Relaxed crystal structures

Zr6ZnTe2 (P-62m), relaxed in r2SCAN:
{"group": "P-62m", "cell": {"a": 7.613, "c": 3.915}, "sites": [["Zr", "3f", 0.4078, 0, 0], ["Zr", "3g", 0.7577, 0, 0.5], ["Zn", "1a", 0, 0, 0], ["Te", "2d", "1/3", "2/3", 0.5]]}

Zr4RhGa (I422), relaxed in r2SCAN:
{"group": "I422", "cell": {"a": 6.68, "c": 5.355}, "sites": [["Zr", "8j", 0.341, 0.841, 0.25], ["Rh", "2a", 0, 0, 0], ["Ga", "2b", 0, 0, 0.5]]}

Sc2ZrOs2Cd (P-3m1), relaxed in r2SCAN:
{"group": "P-3m1", "cell": {"a": 4.623, "c": 5.872}, "sites": [["Cd", "1a", 0, 0, 0], ["Zr", "1b", 0, 0, 0.5], ["Sc", "2d", "1/3", "2/3", 0.1846], ["Os", "2d", "1/3", "2/3", 0.6651]]}

ZrRh2Au (P4/mmm), relaxed in r2SCAN:
{"group": "P4/mmm", "cell": {"a": 4.094, "c": 3.814}, "sites": [["Zr", "1a", 0, 0, 0], ["Rh", "2e", 0, 0.5, 0.5], ["Au", "1c", 0.5, 0.5, 0]]}
